Relaxed surfaces of Fe2CoPt5 (P4/mmm)

Miller indices refer to the conventional cell with roughly a = 3.9 Å, c = 7.6 Å. A slab's termination, or an adsorbate's site, needn't be the most stable one. Unless it was free, the lattice is the bulk crystal's, which may come from another functional.

A (112) slab (4 Co, 8 Fe and 20 Pt atoms, net moment 42.8 μB), relaxed in r2SCAN:
32
Lattice="5.4294 0 0 0 9.4129 0 0 0 20.9646" pbc="T T F"
Pt 1.377 0.745 7.147
Pt 4.053 0.745 7.147
Pt 2.715 3.126 7.139
Pt 1.358 5.578 7.189
Pt 4.072 5.578 7.189
Co 0 7.824 7.197
Fe 0 3.153 7.284
Fe 2.715 7.819 7.254
Fe 2.715 1.586 9.277
Fe 0 6.255 9.303
Pt 1.355 8.555 9.329
Pt 4.074 8.555 9.329
Pt 0 1.562 9.386
Co 2.715 6.26 9.35
Pt 1.364 3.987 9.455
Pt 4.065 3.987 9.455
Pt 1.35 7.009 11.51
Pt 4.079 7.009 11.51
Pt 2.715 0.021 11.578
Pt 1.359 2.441 11.636
Pt 4.07 2.441 11.636
Co 0 4.736 11.614
Fe 2.715 4.742 11.661
Fe 0 9.411 11.688
Fe 0 3.177 13.711
Fe 2.715 7.844 13.68
Pt 1.338 0.839 13.818
Pt 4.091 0.839 13.818
Co 2.715 3.173 13.767
Pt 1.357 5.419 13.776
Pt 4.072 5.419 13.776
Pt 0 7.871 13.826

A (112) slab with H added as an adsorbate (8 Co, 16 Fe, 1 H and 40 Pt atoms, net moment 86 μB), relaxed in r2SCAN with the first 32 atoms held:
65
Lattice="-10.8588 0 0 -5.4294 -9.4129 0 0 0 20.9646" pbc="T T F"
Pt -14.912 -8.668 5.897
Pt -12.235 -8.668 5.897
Pt -9.482 -8.668 5.897
Pt -6.806 -8.668 5.897
Pt -13.574 -6.287 5.889
Pt -8.144 -6.287 5.889
Pt -12.217 -3.835 5.939
Pt -9.501 -3.835 5.939
Pt -6.787 -3.835 5.939
Pt -4.072 -3.835 5.939
Co -10.859 -1.589 5.947
Co -5.429 -1.589 5.947
Fe -10.859 -6.26 6.034
Fe -5.429 -6.26 6.034
Fe -8.144 -1.594 6.004
Fe -2.715 -1.594 6.004
Fe -13.574 -7.827 8.027
Fe -8.144 -7.827 8.027
Pt -10.859 -7.851 8.136
Pt -5.429 -7.851 8.136
Fe -10.859 -3.158 8.053
Co -8.144 -3.153 8.1
Fe -5.429 -3.158 8.053
Co -2.715 -3.153 8.1
Pt -9.504 -0.857 8.079
Pt -6.785 -0.857 8.079
Pt -4.074 -0.857 8.079
Pt -1.355 -0.857 8.079
Pt -12.223 -5.425 8.205
Pt -9.494 -5.425 8.205
Pt -6.794 -5.425 8.205
Pt -4.065 -5.425 8.205
Pt -13.58 -9.397 10.321
Pt -8.148 -9.388 10.323
Pt -12.215 -2.408 10.284
Pt -9.514 -2.409 10.259
Pt -6.782 -2.405 10.258
Pt -4.081 -2.404 10.259
Fe -5.432 -9.412 10.432
Pt -12.221 -6.977 10.38
Pt -9.505 -6.965 10.394
Pt -6.793 -6.971 10.386
Pt -4.074 -6.965 10.392
Co -10.865 -4.678 10.362
Fe -8.145 -4.673 10.41
Co -5.435 -4.678 10.363
Fe -2.72 -4.675 10.41
Fe -5.433 -0.005 10.431
Fe -8.148 -1.574 12.431
Fe -2.721 -1.56 12.433
Fe -10.866 -6.26 12.476
Co -13.582 -6.249 12.502
Co -8.155 -6.243 12.521
Fe -5.425 -6.237 12.467
Pt -9.497 -3.997 12.519
Pt -6.791 -3.998 12.522
Pt -4.092 -3.992 12.516
Pt -14.955 -8.572 12.564
Pt -12.207 -8.606 12.553
Pt -9.532 -8.581 12.562
Pt -6.773 -8.568 12.566
Pt -12.222 -3.946 12.563
Pt -10.854 -1.531 12.564
Pt -5.428 -1.548 12.575
H -12.343 -5.338 13.533

A (112) slab with H added as an adsorbate (8 Co, 16 Fe, 1 H and 40 Pt atoms, net moment 86.4 μB), relaxed in r2SCAN with the first 32 atoms held:
65
Lattice="-10.8588 0 0 -5.4294 -9.4129 0 0 0 20.9646" pbc="T T F"
Pt -14.912 -8.668 5.897
Pt -12.235 -8.668 5.897
Pt -9.482 -8.668 5.897
Pt -6.806 -8.668 5.897
Pt -13.574 -6.287 5.889
Pt -8.144 -6.287 5.889
Pt -12.217 -3.835 5.939
Pt -9.501 -3.835 5.939
Pt -6.787 -3.835 5.939
Pt -4.072 -3.835 5.939
Co -10.859 -1.589 5.947
Co -5.429 -1.589 5.947
Fe -10.859 -6.26 6.034
Fe -5.429 -6.26 6.034
Fe -8.144 -1.594 6.004
Fe -2.715 -1.594 6.004
Fe -13.574 -7.827 8.027
Fe -8.144 -7.827 8.027
Pt -10.859 -7.851 8.136
Pt -5.429 -7.851 8.136
Fe -10.859 -3.158 8.053
Co -8.144 -3.153 8.1
Fe -5.429 -3.158 8.053
Co -2.715 -3.153 8.1
Pt -9.504 -0.857 8.079
Pt -6.785 -0.857 8.079
Pt -4.074 -0.857 8.079
Pt -1.355 -0.857 8.079
Pt -12.223 -5.425 8.205
Pt -9.494 -5.425 8.205
Pt -6.794 -5.425 8.205
Pt -4.065 -5.425 8.205
Pt -13.574 -9.387 10.322
Pt -8.144 -9.404 10.326
Pt -12.207 -2.415 10.271
Pt -9.509 -2.405 10.259
Pt -6.78 -2.405 10.259
Pt -4.081 -2.415 10.271
Pt -12.219 -6.964 10.394
Pt -9.498 -6.979 10.382
Pt -6.79 -6.979 10.382
Pt -4.07 -6.964 10.394
Co -10.856 -4.683 10.365
Fe -8.144 -4.674 10.401
Co -5.432 -4.683 10.365
Fe -2.715 -4.666 10.414
Fe -10.859 -0.005 10.431
Fe -5.429 -0.005 10.431
Fe -8.144 -1.572 12.43
Fe -2.715 -1.555 12.431
Co -13.574 -6.277 12.543
Fe -10.831 -6.249 12.462
Co -8.144 -6.244 12.509
Fe -5.458 -6.249 12.462
Pt -9.499 -3.994 12.515
Pt -6.79 -3.994 12.515
Pt -14.951 -8.584 12.562
Pt -12.196 -8.584 12.562
Pt -9.52 -8.583 12.564
Pt -6.768 -8.583 12.564
Pt -12.198 -3.998 12.584
Pt -4.09 -3.998 12.584
Pt -10.854 -1.545 12.57
Pt -5.434 -1.545 12.57
H -2.715 -4.657 13.537

A (112) slab with H added as an adsorbate (8 Co, 16 Fe, 1 H and 40 Pt atoms, net moment 86.1 μB), relaxed in r2SCAN with the first 32 atoms held:
65
Lattice="-10.8588 0 0 -5.4294 -9.4129 0 0 0 20.9646" pbc="T T F"
Pt -14.912 -8.668 5.897
Pt -12.235 -8.668 5.897
Pt -9.482 -8.668 5.897
Pt -6.806 -8.668 5.897
Pt -13.574 -6.287 5.889
Pt -8.144 -6.287 5.889
Pt -12.217 -3.835 5.939
Pt -9.501 -3.835 5.939
Pt -6.787 -3.835 5.939
Pt -4.072 -3.835 5.939
Co -10.859 -1.589 5.947
Co -5.429 -1.589 5.947
Fe -10.859 -6.26 6.034
Fe -5.429 -6.26 6.034
Fe -8.144 -1.594 6.004
Fe -2.715 -1.594 6.004
Fe -13.574 -7.827 8.027
Fe -8.144 -7.827 8.027
Pt -10.859 -7.851 8.136
Pt -5.429 -7.851 8.136
Fe -10.859 -3.158 8.053
Co -8.144 -3.153 8.1
Fe -5.429 -3.158 8.053
Co -2.715 -3.153 8.1
Pt -9.504 -0.857 8.079
Pt -6.785 -0.857 8.079
Pt -4.074 -0.857 8.079
Pt -1.355 -0.857 8.079
Pt -12.223 -5.425 8.205
Pt -9.494 -5.425 8.205
Pt -6.794 -5.425 8.205
Pt -4.065 -5.425 8.205
Pt -13.574 -9.396 10.321
Pt -8.144 -9.39 10.342
Pt -12.21 -2.402 10.261
Pt -9.507 -2.408 10.257
Pt -6.781 -2.408 10.257
Pt -4.079 -2.402 10.261
Pt -12.217 -6.973 10.383
Pt -9.5 -6.98 10.395
Pt -6.789 -6.98 10.395
Pt -4.071 -6.973 10.383
Co -10.86 -4.68 10.363
Fe -8.144 -4.678 10.409
Co -5.428 -4.68 10.363
Fe -2.715 -4.671 10.411
Fe -5.427 -0.003 10.426
Fe -0.003 -0.003 10.426
Fe -8.144 -1.576 12.432
Fe -2.715 -1.58 12.435
Pt -14.942 -8.584 12.548
Pt -12.205 -8.584 12.548
Co -13.574 -6.239 12.51
Fe -10.868 -6.228 12.461
Co -8.144 -6.202 12.546
Fe -5.42 -6.228 12.461
Pt -12.216 -3.99 12.525
Pt -9.504 -3.991 12.52
Pt -6.784 -3.991 12.52
Pt -4.073 -3.99 12.525
Pt -9.558 -8.582 12.63
Pt -6.73 -8.582 12.63
Pt -10.852 -1.545 12.563
Pt -5.436 -1.545 12.563
H -8.144 -7.871 13.441

A (112) slab with O2H added as an adsorbate (8 Co, 16 Fe, 1 H, 2 O and 40 Pt atoms, net moment 86.3 μB), relaxed in r2SCAN with the first 32 atoms held:
67
Lattice="-10.8588 0 0 -5.4294 -9.4129 0 0 0 20.9646" pbc="T T F"
Pt -14.912 -8.668 5.897
Pt -12.235 -8.668 5.897
Pt -9.482 -8.668 5.897
Pt -6.806 -8.668 5.897
Pt -13.574 -6.287 5.889
Pt -8.144 -6.287 5.889
Pt -12.217 -3.835 5.939
Pt -9.501 -3.835 5.939
Pt -6.787 -3.835 5.939
Pt -4.072 -3.835 5.939
Co -10.859 -1.589 5.947
Co -5.429 -1.589 5.947
Fe -10.859 -6.26 6.034
Fe -5.429 -6.26 6.034
Fe -8.144 -1.594 6.004
Fe -2.715 -1.594 6.004
Fe -13.574 -7.827 8.027
Fe -8.144 -7.827 8.027
Pt -10.859 -7.851 8.136
Pt -5.429 -7.851 8.136
Fe -10.859 -3.158 8.053
Co -8.144 -3.153 8.1
Fe -5.429 -3.158 8.053
Co -2.715 -3.153 8.1
Pt -9.504 -0.857 8.079
Pt -6.785 -0.857 8.079
Pt -4.074 -0.857 8.079
Pt -1.355 -0.857 8.079
Pt -12.223 -5.425 8.205
Pt -9.494 -5.425 8.205
Pt -6.794 -5.425 8.205
Pt -4.065 -5.425 8.205
Pt -13.564 -9.384 10.318
Pt -12.228 -2.399 10.281
Pt -9.528 -2.368 10.306
Pt -6.788 -2.41 10.252
Pt -4.082 -2.402 10.254
Pt -2.709 0 10.343
Pt -12.216 -6.974 10.384
Pt -9.497 -6.982 10.38
Pt -6.791 -6.97 10.372
Pt -4.069 -6.972 10.377
Co -10.848 -4.67 10.352
Fe -8.148 -4.666 10.395
Co -5.429 -4.677 10.365
Fe -2.72 -4.667 10.392
Fe -10.858 -0.005 10.43
Fe -5.426 -0.006 10.426
Fe -8.136 -1.576 12.435
Pt -6.759 -8.523 12.539
Co -13.583 -6.256 12.513
Fe -10.847 -6.261 12.47
Co -8.144 -6.244 12.507
Fe -5.426 -6.227 12.452
Pt -12.2 -4.062 12.492
Pt -9.49 -4.044 12.522
Pt -6.786 -3.996 12.521
Pt -4.072 -4.003 12.51
Pt -12.2 -8.58 12.565
Pt -9.531 -8.58 12.553
Pt -14.94 -8.55 12.558
Pt -10.788 -1.581 12.598
Fe -2.744 -1.573 12.606
Pt -5.45 -1.547 12.564
O -2.359 -1.55 14.453
O -0.912 -1.548 14.694
H -11.649 -2.434 15.072

A (112) slab with O2H added as an adsorbate (8 Co, 16 Fe, 1 H, 2 O and 40 Pt atoms, net moment 85.9 μB), relaxed in r2SCAN with the first 32 atoms held:
67
Lattice="-10.8588 0 0 -5.4294 -9.4129 0 0 0 20.9646" pbc="T T F"
Pt -14.912 -8.668 5.897
Pt -12.235 -8.668 5.897
Pt -9.482 -8.668 5.897
Pt -6.806 -8.668 5.897
Pt -13.574 -6.287 5.889
Pt -8.144 -6.287 5.889
Pt -12.217 -3.835 5.939
Pt -9.501 -3.835 5.939
Pt -6.787 -3.835 5.939
Pt -4.072 -3.835 5.939
Co -10.859 -1.589 5.947
Co -5.429 -1.589 5.947
Fe -10.859 -6.26 6.034
Fe -5.429 -6.26 6.034
Fe -8.144 -1.594 6.004
Fe -2.715 -1.594 6.004
Fe -13.574 -7.827 8.027
Fe -8.144 -7.827 8.027
Pt -10.859 -7.851 8.136
Pt -5.429 -7.851 8.136
Fe -10.859 -3.158 8.053
Co -8.144 -3.153 8.1
Fe -5.429 -3.158 8.053
Co -2.715 -3.153 8.1
Pt -9.504 -0.857 8.079
Pt -6.785 -0.857 8.079
Pt -4.074 -0.857 8.079
Pt -1.355 -0.857 8.079
Pt -12.223 -5.425 8.205
Pt -9.494 -5.425 8.205
Pt -6.794 -5.425 8.205
Pt -4.065 -5.425 8.205
Pt -12.209 -2.404 10.247
Pt -4.079 -2.404 10.247
Pt -13.574 -9.389 10.302
Pt -8.144 -9.39 10.324
Pt -9.507 -2.41 10.258
Pt -6.781 -2.409 10.258
Pt -12.226 -6.964 10.404
Pt -9.504 -6.976 10.389
Pt -6.785 -6.976 10.389
Pt -4.063 -6.963 10.404
Co -10.855 -4.685 10.365
Fe -8.144 -4.68 10.411
Co -5.434 -4.684 10.364
Fe -2.715 -4.685 10.42
Fe -10.86 -0.008 10.429
Fe -5.428 -0.008 10.429
Fe -8.144 -1.593 12.427
Fe -2.714 -1.559 12.434
Pt -14.95 -8.647 12.537
Pt -12.197 -8.649 12.536
Fe -10.888 -6.24 12.473
Co -8.144 -6.248 12.526
Fe -5.401 -6.24 12.473
Pt -12.217 -3.954 12.504
Pt -9.505 -4.009 12.522
Pt -6.783 -4.009 12.522
Pt -4.072 -3.955 12.504
Pt -9.523 -8.576 12.566
Pt -6.765 -8.577 12.566
Co -13.572 -6.273 12.633
Pt -10.876 -1.558 12.58
Pt -5.411 -1.559 12.581
O -13.558 -6.485 14.407
H -2.732 -4.624 14.769
O -13.56 -5.41 15.346
